Relaxed structures: Cmmm BiTi8O7(010) on P6422 TaSi2(10-10)

4 cells of BiTi8O7(010) on 3 of TaSi2(10-10), with [100] along [1-21-3]; the film is strained by +4.1% and −4.2% in the plane and +0.0% along its normal. The learned potential PET-MAD placed the film on the substrate, for up to three pairs of terminations. DFT then relaxed up to 6 Å on each side of the interface, with the rest of the substrate held and the rest of the film rigid, and the same atoms of each slab alone.

The interface (8 Bi, 56 O, 54 Si, 27 Ta and 64 Ti atoms), relaxed in r2SCAN+rVV10:
209
Lattice="4.7672 6.5525 0 -9.5344 6.5525 0 0 0 43.2" pbc="T T F"
Si -3.395 2.404 7.586
Si 1.372 2.404 7.586
Si -6.132 6.343 7.59
Si -1.365 6.343 7.59
Si 3.402 6.343 7.59
Si -3.395 8.957 7.586
Si -4.768 4.369 8.013
Si -0.001 4.369 8.013
Si -4.768 10.921 8.013
Ta -1.13 2.18 8.744
Ta -8.403 6.559 8.74
Ta -3.635 6.559 8.74
Ta 1.132 6.559 8.74
Ta -5.897 8.733 8.744
Ta -1.13 8.733 8.744
Si -2.383 4.37 9.365
Si 2.384 4.37 9.365
Si -2.383 10.922 9.365
Si 1.273 2.169 10.17
Si -6.037 6.571 10.171
Si -1.269 6.571 10.171
Si 3.498 6.571 10.171
Si -3.494 8.721 10.17
Si 1.273 8.721 10.17
Ta -4.77 4.369 10.789
Ta -0.003 4.369 10.789
Ta -4.77 10.921 10.789
Si -1.238 2.205 11.445
Si -8.296 6.534 11.442
Si -3.529 6.534 11.442
Si 1.238 6.534 11.442
Si -6.005 8.757 11.445
Si -1.238 8.757 11.445
Si -2.385 4.369 12.058
Si 2.382 4.369 12.058
Si -2.385 10.922 12.058
Ta 1.192 2.184 12.823
Ta -5.959 6.553 12.823
Ta -1.192 6.553 12.823
Ta 3.575 6.553 12.823
Ta -3.575 8.737 12.823
Ta 1.192 8.737 12.823
Si -4.769 4.367 13.563
Si 0 4.368 13.578
Si -4.766 10.923 13.563
Si -8.4 6.562 14.248
Si -1.135 8.728 14.248
Si -1.128 2.181 14.251
Si -3.626 6.558 14.255
Si 1.128 6.556 14.25
Si -5.909 8.732 14.255
Ta -2.378 4.371 14.858
Ta 2.378 4.366 14.858
Ta -2.384 10.921 14.863
Si 3.626 6.542 15.526
Si 1.141 8.748 15.526
Si 1.131 2.213 15.578
Si -1.131 6.525 15.578
Si -5.893 6.55 15.554
Si -3.642 8.739 15.554
Si -4.731 4.375 16.142
Si -4.803 10.914 16.142
Si 0 4.369 16.171
Ta -1.196 2.211 16.929
Ta -8.343 6.533 16.935
Ta 1.196 6.527 16.929
Ta -1.192 8.758 16.935
Ta -3.516 6.519 16.995
Ta -6.019 8.771 16.995
Si -2.383 10.922 17.628
Si -2.387 4.37 18.085
Si 2.388 4.368 18.084
Si 3.606 6.498 18.12
Si 1.161 8.792 18.119
Si -5.827 6.463 18.152
Si -3.708 8.828 18.151
Si 1.068 2.114 18.452
Si -1.068 6.625 18.452
Ta -4.849 4.277 18.888
Ta 0 4.37 18.942
Ta -4.685 11.014 18.889
Ti -6.963 7.352 20.132
Ti -2.571 7.941 20.13
Bi 2.384 7.647 20.587
O -4.767 7.646 20.758
Ti -2.124 4.062 20.942
Ti 2.127 4.679 20.941
Bi -2.383 10.923 20.944
Ti 0.488 2.469 21.071
O 0.001 4.371 21.116
O -2.438 6.092 21.105
Ti -0.487 6.272 21.071
O -7.095 9.202 21.105
Ti -4.34 5.841 21.161
Ti -5.194 9.451 21.162
Bi -0.006 9.21 21.287
Bi -4.759 12.637 21.287
O 0.33 2.393 23.105
O -2.064 4.042 23.061
O 2.068 4.701 23.061
O -4.479 5.69 23.125
O -0.326 6.35 23.105
O -5.052 9.605 23.125
O -6.831 7.288 23.179
O -2.699 8.007 23.18
Ti -1.516 2.319 23.96
Ti -3.897 3.931 23.973
Ti -6.295 5.596 24.016
Ti 1.52 6.425 23.96
Ti -8.648 7.219 24.005
Ti -0.882 8.078 24.005
Ti -3.235 9.7 24.016
Ti -5.634 11.365 23.973
O 3.56 6.848 24.056
O 1.212 8.448 24.056
O -1.208 10.115 24.079
O -3.556 11.734 24.079
Ti 1.2 3.565 24.449
Ti -1.196 5.178 24.449
Ti -3.555 6.844 24.458
Ti -5.976 8.452 24.459
Ti 3.577 6.829 26.065
Ti 1.194 8.467 26.065
Ti -1.19 10.105 26.065
Ti -3.573 11.743 26.065
O 1.194 3.552 26.476
O -1.189 5.19 26.476
O -3.573 6.829 26.476
O -5.956 8.467 26.476
Ti -0.88 3.16 26.573
Ti -3.263 4.798 26.573
Ti 0.883 5.585 26.572
Ti -5.647 6.437 26.573
Ti -1.5 7.223 26.572
Ti -8.031 8.075 26.573
Ti -3.884 8.861 26.572
Ti -6.268 10.499 26.572
O -0.331 1.417 27.446
O -2.715 3.055 27.446
O -5.098 4.693 27.446
O 2.718 5.688 27.447
O -7.482 6.331 27.446
O 0.334 7.326 27.447
O -2.05 8.964 27.447
O -4.433 10.602 27.447
Ti -0.384 1.473 29.46
Ti -2.768 3.111 29.46
Bi 0.002 4.379 29.458
Ti -5.151 4.75 29.46
Ti 2.786 5.648 29.458
Bi -2.382 6.017 29.458
Ti -7.535 6.388 29.46
Ti 0.402 7.286 29.458
Bi -4.765 7.655 29.458
O 2.391 7.652 29.459
Ti -1.982 8.924 29.458
Bi -7.149 9.293 29.458
O 0.007 9.29 29.459
Ti -4.365 10.562 29.458
O -2.376 10.928 29.459
O -4.76 12.566 29.459
O -0.307 1.45 31.463
O -2.691 3.088 31.463
O -5.074 4.726 31.463
O 2.699 5.653 31.46
O -7.458 6.364 31.463
O 0.315 7.292 31.46
O -2.069 8.93 31.46
O -4.452 10.568 31.46
Ti -0.864 3.171 32.371
Ti -3.247 4.809 32.371
Ti 0.871 5.576 32.374
Ti -5.631 6.447 32.371
Ti -1.513 7.214 32.374
Ti -8.014 8.085 32.371
Ti -3.897 8.852 32.374
Ti -6.28 10.49 32.374
O 1.195 3.554 32.481
O -1.188 5.193 32.481
O -3.572 6.831 32.481
O -5.956 8.469 32.481
Ti 3.579 6.829 32.782
Ti 1.195 8.467 32.782
Ti -1.188 10.105 32.782
Ti -3.572 11.743 32.782
Ti 1.195 3.556 34.536
Ti -1.189 5.194 34.536
Ti -3.572 6.832 34.536
Ti -5.956 8.47 34.536
O 3.579 6.831 34.806
O 1.196 8.469 34.806
O -1.188 10.107 34.806
O -3.572 11.745 34.806
Ti -1.479 2.342 34.87
Ti -3.863 3.981 34.87
Ti -6.246 5.619 34.87
Ti 1.488 6.405 34.871
Ti -8.63 7.257 34.87
Ti -0.896 8.043 34.871
Ti -3.279 9.682 34.871
Ti -5.663 11.32 34.871
O 0.265 2.329 35.701
O -2.118 3.967 35.701
O 2.125 4.78 35.703
O -4.502 5.605 35.701
O -0.258 6.418 35.703
O -6.886 7.243 35.701
O -2.642 8.056 35.703
O -5.025 9.694 35.703

The strained slab of Cmmm BiTi8O7(010) alone (8 Bi, 56 O and 64 Ti atoms), relaxed in r2SCAN+rVV10:
128
Lattice="4.7672 6.5525 0 -9.5344 6.5525 0 0 0 28.8" pbc="T T F"
Bi 2.387 7.648 6.638
Bi -2.38 10.925 6.634
O 0.005 4.376 7.231
O -4.763 7.65 7.228
O -2.38 6.011 7.368
O -7.147 9.287 7.373
Bi 0.005 9.289 7.485
Bi -4.761 12.566 7.485
Ti 0.33 2.369 7.599
Ti -2.072 3.974 7.59
Ti 2.079 4.767 7.588
Ti -4.441 5.636 7.602
Ti -0.332 6.39 7.599
Ti -6.828 7.247 7.589
Ti -2.684 8.05 7.59
Ti -5.089 9.661 7.599
O 0.363 2.441 9.504
O -2.038 4.079 9.5
O 2.046 4.671 9.498
O -4.404 5.717 9.505
O -0.351 6.307 9.504
O -6.806 7.356 9.499
O -2.721 7.947 9.5
O -5.119 9.584 9.504
Ti -1.5 2.317 10.354
Ti -3.903 3.93 10.357
Ti -6.267 5.593 10.354
Ti 1.51 6.433 10.355
O 3.552 6.851 10.414
Ti -8.67 7.207 10.356
Ti -0.855 8.094 10.356
O 1.225 8.45 10.414
Ti -3.257 9.709 10.356
O -1.215 10.128 10.414
Ti -5.622 11.371 10.355
O -3.542 11.727 10.414
Ti 1.205 3.554 10.893
Ti -1.195 5.196 10.893
Ti -3.562 6.83 10.893
Ti -5.962 8.472 10.893
Ti 3.58 6.832 12.464
Ti 1.197 8.47 12.464
Ti -1.187 10.108 12.464
Ti -3.57 11.747 12.464
O 1.198 3.555 12.875
O -1.186 5.193 12.875
O -3.57 6.832 12.875
O -5.953 8.47 12.875
Ti -0.877 3.163 12.972
Ti -3.26 4.802 12.972
Ti 0.886 5.588 12.971
Ti -5.644 6.44 12.972
Ti -1.497 7.226 12.971
Ti -8.028 8.078 12.972
Ti -3.881 8.864 12.971
Ti -6.265 10.502 12.971
O -0.328 1.42 13.845
O -2.712 3.058 13.845
O -5.095 4.696 13.845
O 2.721 5.691 13.846
O -7.479 6.335 13.845
O 0.337 7.329 13.846
O -2.046 8.967 13.846
O -4.43 10.605 13.846
Ti -0.381 1.476 15.859
Ti -2.765 3.115 15.859
Bi 0.005 4.382 15.857
Ti -5.148 4.753 15.859
Ti 2.789 5.651 15.857
Bi -2.379 6.02 15.857
Ti -7.532 6.391 15.859
Ti 0.405 7.289 15.857
Bi -4.762 7.658 15.857
O 2.394 7.655 15.858
Ti -1.978 8.927 15.857
Bi -7.146 9.296 15.857
O 0.011 9.293 15.858
Ti -4.362 10.565 15.857
O -2.373 10.931 15.858
O -4.757 12.569 15.858
O -0.304 1.453 17.862
O -2.687 3.091 17.862
O -5.071 4.729 17.862
O 2.702 5.657 17.859
O -7.455 6.367 17.862
O 0.318 7.295 17.859
O -2.065 8.933 17.859
O -4.449 10.571 17.859
Ti -0.861 3.174 18.77
Ti -3.244 4.812 18.77
Ti 0.874 5.579 18.773
Ti -5.628 6.45 18.77
Ti -1.51 7.217 18.773
Ti -8.011 8.088 18.77
Ti -3.893 8.855 18.773
Ti -6.277 10.493 18.773
O 1.198 3.558 18.879
O -1.185 5.196 18.879
O -3.569 6.834 18.879
O -5.953 8.472 18.879
Ti 3.582 6.832 19.18
Ti 1.198 8.47 19.18
Ti -1.185 10.108 19.18
Ti -3.569 11.746 19.18
Ti 1.198 3.559 20.935
Ti -1.186 5.197 20.935
Ti -3.569 6.835 20.935
Ti -5.953 8.473 20.935
O 3.582 6.834 21.205
O 1.199 8.472 21.205
O -1.185 10.11 21.205
O -3.569 11.748 21.205
Ti -1.476 2.345 21.269
Ti -3.86 3.984 21.269
Ti -6.243 5.622 21.269
Ti 1.491 6.408 21.269
Ti -8.627 7.26 21.269
Ti -0.892 8.046 21.269
Ti -3.276 9.685 21.269
Ti -5.66 11.323 21.269
O 0.268 2.332 22.1
O -2.115 3.97 22.1
O 2.129 4.783 22.102
O -4.499 5.608 22.1
O -0.255 6.421 22.102
O -6.883 7.246 22.1
O -2.639 8.059 22.102
O -5.022 9.697 22.102

The interface (8 Bi, 56 O, 54 Si, 27 Ta and 64 Ti atoms), relaxed in r2SCAN+rVV10:
209
Lattice="4.7672 6.5525 0 -9.5344 6.5525 0 0 0 43.2" pbc="T T F"
Ta -2.383 4.369 7.591
Ta 2.384 4.369 7.591
Ta -2.383 10.921 7.591
Si 1.293 2.124 7.904
Si -6.05 6.613 7.9
Si -1.283 6.613 7.9
Si 3.484 6.613 7.9
Si -3.474 8.677 7.904
Si 1.293 8.677 7.904
Si -4.766 4.371 8.543
Si 0.001 4.371 8.543
Si -4.766 10.923 8.543
Ta -1.201 2.202 9.358
Ta -8.334 6.541 9.352
Ta -3.567 6.541 9.352
Ta 1.2 6.541 9.352
Ta -5.968 8.754 9.358
Ta -1.201 8.754 9.358
Si -2.383 4.37 10.179
Si 2.384 4.37 10.179
Si -2.383 10.923 10.179
Si 1.231 2.187 10.726
Si -5.997 6.548 10.722
Si -1.23 6.548 10.722
Si 3.538 6.548 10.722
Si -3.537 8.74 10.726
Si 1.231 8.74 10.726
Ta -4.767 4.366 11.434
Ta 0 4.366 11.434
Ta -4.767 10.918 11.434
Si -1.251 2.18 12.059
Si -8.283 6.556 12.055
Si -3.516 6.556 12.055
Si 1.251 6.556 12.055
Si -6.018 8.733 12.059
Si -1.251 8.733 12.059
Si -2.384 4.368 12.701
Si 2.384 4.368 12.701
Si -2.384 10.921 12.701
Ta 1.192 2.184 13.456
Ta -5.959 6.553 13.456
Ta -1.192 6.553 13.456
Ta 3.575 6.553 13.456
Ta -3.575 8.737 13.456
Ta 1.192 8.737 13.456
Si -4.762 4.368 14.221
Si -0.009 4.368 14.236
Si -4.77 10.915 14.225
Si -1.147 2.192 14.872
Si -8.389 6.543 14.868
Si 1.13 6.547 14.861
Si -3.616 6.558 14.895
Si -5.906 8.728 14.886
Si -1.135 8.736 14.875
Ta 2.385 4.37 15.492
Ta -2.381 10.905 15.502
Ta -2.386 4.371 15.561
Si 3.651 6.551 16.136
Si 1.102 2.209 16.157
Si -5.893 6.527 16.191
Si -1.129 6.543 16.208
Si -3.646 8.744 16.194
Si 1.133 8.737 16.178
Si -4.75 4.365 16.865
Si 0.001 4.354 16.888
Si -4.786 10.934 16.875
Ta 1.236 6.515 17.531
Ta -1.237 2.174 17.592
Ta -8.299 6.59 17.553
Ta -3.557 6.551 17.626
Ta -5.964 8.698 17.575
Ta -1.245 8.773 17.646
Si -2.441 10.955 18.235
Si 2.399 4.347 18.257
Si -2.396 4.356 18.602
Si 1.087 2.358 18.743
Si 3.686 6.328 18.683
Si 1.155 8.674 18.777
Si -5.908 6.414 18.931
Si -1.007 6.5 18.888
Si -3.649 8.957 18.932
Ti -4.94 4.12 19.697
Ti -0.045 0.991 20.511
Ti -2.52 2.851 20.956
Ti 0.805 7.083 21.05
Ti -1.579 8.623 21.067
O -1.878 10.592 21.089
Bi 0.624 4.117 21.246
Ti 3.211 5.459 21.198
Ti -7.056 5.886 21.154
O 2.811 7.491 21.224
Bi -6.533 8.987 21.159
O 0.324 9.14 21.24
Ti -3.925 10.257 21.175
O -4.252 12.274 21.203
Bi -4.198 7.235 21.381
Bi -1.79 5.686 21.454
O 0.27 1.213 23.2
O -2.154 2.858 23.171
O 3.284 5.466 23.193
O -6.893 6.097 23.169
O 0.875 7.103 23.17
O -1.522 8.717 23.201
O -3.861 10.341 23.191
O -4.494 4.494 23.318
Ti -0.301 2.913 24.034
Ti 1.436 5.35 24.05
Ti -2.704 4.537 24.112
Ti -5.066 6.184 24.093
Ti -0.929 6.996 24.067
Ti -7.462 7.842 24.053
Ti -3.335 8.614 24.064
Ti -5.717 10.254 24.054
O 1.766 3.313 24.172
O -0.62 4.953 24.184
O -2.993 6.579 24.197
O -5.399 8.228 24.176
Ti 4.167 6.617 24.527
Ti 1.77 8.23 24.52
Ti -0.624 9.87 24.524
Ti -3.009 11.502 24.546
Ti 1.762 3.314 26.153
Ti -0.622 4.952 26.153
Ti -3.005 6.59 26.153
Ti -5.389 8.228 26.153
O 4.146 6.59 26.564
O 1.763 8.228 26.564
O -0.621 9.866 26.564
O -3.005 11.504 26.564
Ti -0.932 2.07 26.66
Ti -3.316 3.708 26.66
Ti -5.699 5.346 26.66
Ti 2.072 6.198 26.661
Ti -8.083 6.984 26.66
Ti -0.312 7.836 26.661
Ti -2.695 9.474 26.661
Ti -5.079 11.112 26.661
O 0.902 2.172 27.535
O -1.481 3.811 27.535
O 2.621 4.454 27.534
O -3.865 5.449 27.535
O 0.237 6.093 27.534
O -6.249 7.087 27.535
O -2.147 7.731 27.534
O -4.53 9.369 27.534
Ti 0.97 2.133 29.546
Ti -1.413 3.771 29.546
O 0.576 4.137 29.547
Ti 2.568 4.511 29.548
Ti -3.797 5.409 29.546
O -1.808 5.775 29.547
Ti 0.184 6.149 29.548
Ti -6.181 7.047 29.546
O -4.191 7.413 29.547
Bi 2.954 7.416 29.546
Ti -2.199 7.787 29.548
O -6.575 9.051 29.547
Bi 0.57 9.054 29.546
Ti -4.583 9.425 29.548
Bi -1.813 10.692 29.546
Bi -4.197 12.33 29.546
O 0.883 2.138 31.548
O -1.5 3.776 31.548
O -3.884 5.415 31.548
O -6.268 7.053 31.548
O 2.645 4.487 31.551
O 0.261 6.125 31.551
O -2.122 7.763 31.551
O -4.506 9.401 31.551
Ti -0.945 2.061 32.462
Ti -3.328 3.699 32.462
Ti -5.712 5.337 32.462
Ti 2.088 6.208 32.459
Ti -8.095 6.975 32.462
Ti -0.295 7.846 32.459
Ti -2.679 9.484 32.459
Ti -5.063 11.122 32.459
O 4.147 6.592 32.568
O 1.763 8.23 32.568
O -0.62 9.868 32.568
O -3.004 11.506 32.568
Ti 1.764 3.313 32.869
Ti -0.62 4.952 32.869
Ti -3.004 6.59 32.869
Ti -5.387 8.228 32.869
Ti 4.147 6.593 34.624
Ti 1.763 8.231 34.624
Ti -0.621 9.869 34.624
Ti -3.004 11.508 34.624
O 1.764 3.316 34.894
O -0.62 4.954 34.894
O -3.003 6.592 34.894
O -5.387 8.23 34.894
Ti -0.327 2.89 34.958
Ti -2.711 4.528 34.958
Ti 1.473 5.38 34.957
Ti -5.094 6.166 34.958
Ti -0.911 7.018 34.957
Ti -7.478 7.805 34.958
Ti -3.294 8.656 34.957
Ti -5.678 10.294 34.957
O 0.31 1.265 35.791
O -2.074 2.903 35.791
O -4.457 4.541 35.791
O 3.217 5.366 35.789
O -6.841 6.179 35.791
O 0.833 7.004 35.789
O -1.55 8.642 35.789
O -3.934 10.28 35.789

The interface (8 Bi, 56 O, 54 Si, 27 Ta and 64 Ti atoms), relaxed in r2SCAN+rVV10:
209
Lattice="4.7672 6.5525 0 -9.5344 6.5525 0 0 0 40.96" pbc="T T F"
Si -3.395 2.404 6.54
Si 1.372 2.404 6.54
Si -6.132 6.343 6.544
Si -1.365 6.343 6.544
Si 3.402 6.343 6.544
Si -3.395 8.957 6.54
Si -4.768 4.369 6.967
Si -0.001 4.369 6.967
Si -4.768 10.921 6.967
Ta -1.13 2.18 7.698
Ta -8.403 6.559 7.694
Ta -3.635 6.559 7.694
Ta 1.132 6.559 7.694
Ta -5.897 8.733 7.698
Ta -1.13 8.733 7.698
Si -2.383 4.37 8.319
Si 2.384 4.37 8.319
Si -2.383 10.922 8.319
Si 1.273 2.169 9.125
Si -6.037 6.571 9.125
Si -1.269 6.571 9.125
Si 3.498 6.571 9.125
Si -3.494 8.721 9.125
Si 1.273 8.721 9.125
Ta -4.77 4.369 9.743
Ta -0.003 4.369 9.743
Ta -4.77 10.921 9.743
Si -1.238 2.205 10.4
Si -8.296 6.534 10.396
Si -3.529 6.534 10.396
Si 1.238 6.534 10.396
Si -6.005 8.757 10.4
Si -1.238 8.757 10.4
Si -2.385 4.369 11.013
Si 2.382 4.369 11.013
Si -2.385 10.922 11.013
Ta 1.192 2.184 11.777
Ta -5.959 6.553 11.777
Ta -1.192 6.553 11.777
Ta 3.575 6.553 11.777
Ta -3.575 8.737 11.777
Ta 1.192 8.737 11.777
Si -4.768 4.369 12.515
Si 0 4.371 12.515
Si -4.767 10.921 12.508
Si -1.13 2.187 13.206
Si -8.408 6.567 13.211
Si -3.637 6.552 13.213
Si 1.128 6.562 13.215
Si -5.894 8.723 13.216
Si -1.131 8.728 13.213
Ta -2.384 4.368 13.836
Ta 2.393 4.376 13.817
Ta -2.392 10.918 13.821
Si 1.147 2.209 14.511
Si -5.915 6.534 14.518
Si -1.153 6.537 14.515
Si 3.63 6.566 14.511
Si -3.631 8.728 14.512
Si 1.143 8.751 14.504
Si -4.771 4.37 15.055
Si 0.005 4.381 15.052
Si -4.769 10.924 15.079
Ta -1.17 2.232 15.911
Ta -3.598 6.521 15.929
Ta -8.39 6.576 15.889
Ta 1.183 6.562 15.905
Ta -5.909 8.714 15.901
Ta -1.191 8.73 15.891
Si 2.471 4.399 16.552
Si -2.451 10.912 16.561
Si -2.376 4.379 16.904
Si -1.052 6.581 17.348
Si 1.074 8.725 17.283
Si 1.153 2.079 17.391
Si -5.909 6.649 17.41
Si 3.557 6.678 17.38
Si -3.566 8.666 17.374
Ta 0.162 4.316 17.688
Ta -4.917 4.38 17.706
Ta -4.763 10.959 17.781
O -1.032 6.663 19.144
O 3.344 7.121 19.139
O -3.386 8.309 19.148
O 0.956 8.873 19.105
O 1.317 4.915 19.318
O -5.662 9.921 19.347
O -1.368 10.509 19.337
O -3.92 12.07 19.342
Ti -2.018 2.434 20.12
Ti -6.785 5.717 20.147
Ti -2.806 6.482 20.145
Ti 0.357 0.774 20.18
Ti 1.975 3.184 20.16
Ti -5.174 8.125 20.192
O -0.047 2.826 20.326
O -2.406 4.461 20.343
O -7.174 7.727 20.288
Ti -4.396 4.03 20.389
Ti -0.417 4.904 20.355
O -4.773 6.091 20.351
Ti -0.021 7.74 20.545
Ti 2.346 6.061 20.588
Ti -2.406 9.399 20.606
Ti -4.792 11.004 20.746
Ti -0.026 2.813 22.328
Ti -4.795 6.105 22.345
Ti -7.178 7.732 22.305
Ti -2.403 4.459 22.377
O 2.352 6.109 22.613
O -0.023 7.734 22.586
O -2.403 9.36 22.628
Ti -2.067 7.35 22.674
Ti 2.02 8.121 22.664
O -4.797 11.012 22.725
Ti 2.667 4.08 22.776
Ti 0.311 5.735 22.766
Ti 4.406 6.486 22.765
Ti -4.463 8.986 22.776
Ti -0.36 9.732 22.776
Ti -2.725 11.388 22.776
O -0.929 1.667 23.655
O -3.269 3.27 23.666
O 0.826 3.982 23.669
O -5.651 4.933 23.675
O -1.544 5.647 23.666
O -8.045 6.587 23.665
O -3.888 7.253 23.661
O -6.316 8.88 23.664
Ti -0.819 1.636 25.668
O 1.17 2.002 25.668
Ti -3.202 3.274 25.668
O -1.213 3.64 25.668
Ti 0.779 4.014 25.67
Ti -5.586 4.912 25.668
O -3.597 5.278 25.668
Bi 3.548 5.281 25.667
Ti -1.605 5.652 25.67
Ti -7.97 6.551 25.668
O -5.98 6.916 25.668
Bi 1.165 6.919 25.667
Ti -3.988 7.29 25.67
Bi -1.219 8.557 25.667
Ti -6.372 8.928 25.67
Bi -3.602 10.196 25.667
O -0.889 1.677 27.68
O -3.272 3.315 27.68
O 0.832 3.953 27.681
O -5.656 4.953 27.68
O -1.552 5.591 27.681
O -8.04 6.591 27.68
O -3.936 7.229 27.681
O -6.319 8.867 27.681
Ti 2.669 4.06 28.551
Ti 0.286 5.699 28.551
Ti 4.424 6.486 28.553
Ti -2.098 7.337 28.551
Ti 2.04 8.124 28.553
Ti -4.482 8.975 28.551
Ti -0.344 9.763 28.553
Ti -2.727 11.401 28.553
O 2.356 6.092 28.65
O -0.028 7.73 28.65
O -2.411 9.368 28.65
O -4.795 11.007 28.65
Ti -0.026 2.815 29.062
Ti -2.41 4.453 29.062
Ti -4.793 6.091 29.062
Ti -7.177 7.729 29.062
Ti 2.353 6.091 30.647
Ti -0.031 7.729 30.647
Ti -2.415 9.367 30.647
Ti -4.798 11.005 30.647
Ti 0.298 0.789 31.129
Ti -2.086 2.427 31.129
O -0.03 2.815 31.075
Ti 2.028 3.204 31.135
Ti -4.469 4.065 31.129
O -2.414 4.453 31.075
Ti -0.356 4.842 31.135
Ti -6.853 5.703 31.129
O -4.797 6.091 31.075
Ti -2.739 6.48 31.135
O -7.181 7.729 31.075
Ti -5.123 8.118 31.135
O 1.484 4.938 32.022
O -0.899 6.576 32.022
O 3.225 7.245 32.02
O -3.283 8.214 32.022
O 0.842 8.883 32.02
O -5.667 9.852 32.022
O -1.542 10.521 32.02
O -3.925 12.159 32.02
Ti 1.507 4.91 33.918
Ti -0.877 6.548 33.918
Ti 3.193 7.256 33.914
Ti -3.26 8.186 33.918
Ti 0.81 8.894 33.914
Ti -5.644 9.824 33.918
Ti -1.574 10.532 33.914
Ti -3.958 12.17 33.914
O 3.543 5.265 34.211
O 1.159 6.903 34.211
O -1.224 8.541 34.211
O -3.608 10.179 34.211
Bi 1.162 1.992 34.509
Bi -1.222 3.63 34.509
Bi -3.605 5.268 34.509
Bi -5.989 6.907 34.509

The strained slab of Cmmm BiTi8O7(010) alone (8 Bi, 56 O and 64 Ti atoms), relaxed in r2SCAN+rVV10:
128
Lattice="4.7672 6.5525 0 -9.5344 6.5525 0 0 0 28.8" pbc="T T F"
O 1.437 4.904 6.87
O -0.946 6.542 6.87
O 3.266 7.303 6.871
O -3.33 8.18 6.87
O 0.882 8.941 6.871
O -5.714 9.818 6.87
O -1.502 10.58 6.871
O -3.885 12.218 6.871
O -0.032 2.828 7.621
O -2.416 4.466 7.621
O -4.799 6.104 7.621
O -7.183 7.742 7.621
Ti 0.273 0.773 7.673
Ti -2.11 2.412 7.673
Ti 2.046 3.244 7.672
Ti -4.494 4.05 7.673
Ti -0.338 4.882 7.672
Ti -6.877 5.688 7.673
Ti -2.721 6.52 7.672
Ti -5.105 8.158 7.672
Ti 2.351 6.104 8.057
Ti -0.032 7.742 8.057
Ti -2.416 9.38 8.057
Ti -4.799 11.018 8.057
Ti -0.031 2.828 9.708
Ti -2.415 4.466 9.708
Ti -4.799 6.104 9.708
Ti -7.182 7.742 9.708
O 2.352 6.104 10.085
O -0.032 7.742 10.085
O -2.416 9.38 10.085
O -4.799 11.018 10.085
Ti 2.674 4.08 10.218
Ti 0.291 5.718 10.218
Ti 4.413 6.49 10.216
Ti -2.093 7.356 10.218
Ti 2.029 8.128 10.216
Ti -4.476 8.994 10.218
Ti -0.354 9.766 10.216
Ti -2.738 11.404 10.216
O -0.887 1.682 11.102
O -3.271 3.32 11.102
O 0.824 3.973 11.102
O -5.654 4.958 11.102
O -1.56 5.611 11.102
O -8.038 6.596 11.102
O -3.944 7.25 11.102
O -6.327 8.888 11.102
Ti -0.825 1.643 13.101
O 1.164 2.009 13.102
Ti -3.209 3.282 13.101
O -1.22 3.647 13.102
Ti 0.772 4.021 13.103
Ti -5.593 4.92 13.101
O -3.604 5.286 13.102
Bi 3.542 5.289 13.101
Ti -1.612 5.66 13.103
Ti -7.976 6.558 13.101
O -5.987 6.924 13.102
Bi 1.158 6.927 13.101
Ti -3.995 7.298 13.103
Bi -1.226 8.565 13.101
Ti -6.379 8.936 13.103
Bi -3.609 10.203 13.101
O -0.896 1.684 15.114
O -3.279 3.322 15.114
O 0.825 3.96 15.114
O -5.663 4.96 15.114
O -1.559 5.598 15.114
O -8.046 6.599 15.114
O -3.942 7.237 15.114
O -6.326 8.875 15.114
Ti 2.662 4.068 15.984
Ti 0.279 5.706 15.984
Ti 4.417 6.494 15.987
Ti -2.105 7.344 15.984
Ti 2.033 8.132 15.987
Ti -4.488 8.982 15.984
Ti -0.35 9.77 15.987
Ti -2.734 11.408 15.987
O 2.349 6.099 16.084
O -0.034 7.737 16.084
O -2.418 9.376 16.084
O -4.802 11.014 16.084
Ti -0.033 2.822 16.495
Ti -2.416 4.46 16.495
Ti -4.8 6.099 16.495
Ti -7.184 7.737 16.495
Ti 2.346 6.098 18.081
Ti -0.038 7.736 18.081
Ti -2.421 9.374 18.081
Ti -4.805 11.012 18.081
O -0.037 2.822 18.509
O -2.42 4.461 18.509
O -4.804 6.099 18.509
O -7.188 7.737 18.509
Ti 0.291 0.796 18.563
Ti -2.092 2.434 18.563
Ti 2.021 3.211 18.568
Ti -4.476 4.072 18.563
Ti -0.363 4.849 18.568
Ti -6.86 5.71 18.563
Ti -2.746 6.487 18.568
Ti -5.13 8.125 18.568
O 1.477 4.945 19.456
O -0.906 6.583 19.456
O 3.219 7.252 19.453
O -3.29 8.222 19.456
O 0.835 8.89 19.453
O -5.673 9.86 19.456
O -1.548 10.528 19.453
O -3.932 12.166 19.453
Ti 3.186 7.263 21.348
Ti 0.803 8.901 21.348
Ti -1.581 10.54 21.348
Ti -3.965 12.178 21.348
Ti 1.5 4.917 21.351
Ti -0.884 6.555 21.351
Ti -3.267 8.193 21.351
Ti -5.651 9.831 21.351
O 3.536 5.272 21.645
O 1.153 6.91 21.645
O -1.231 8.549 21.645
O -3.615 10.187 21.645
Bi 1.155 1.999 21.943
Bi -1.228 3.638 21.943
Bi -3.612 5.276 21.943
Bi -5.996 6.914 21.943
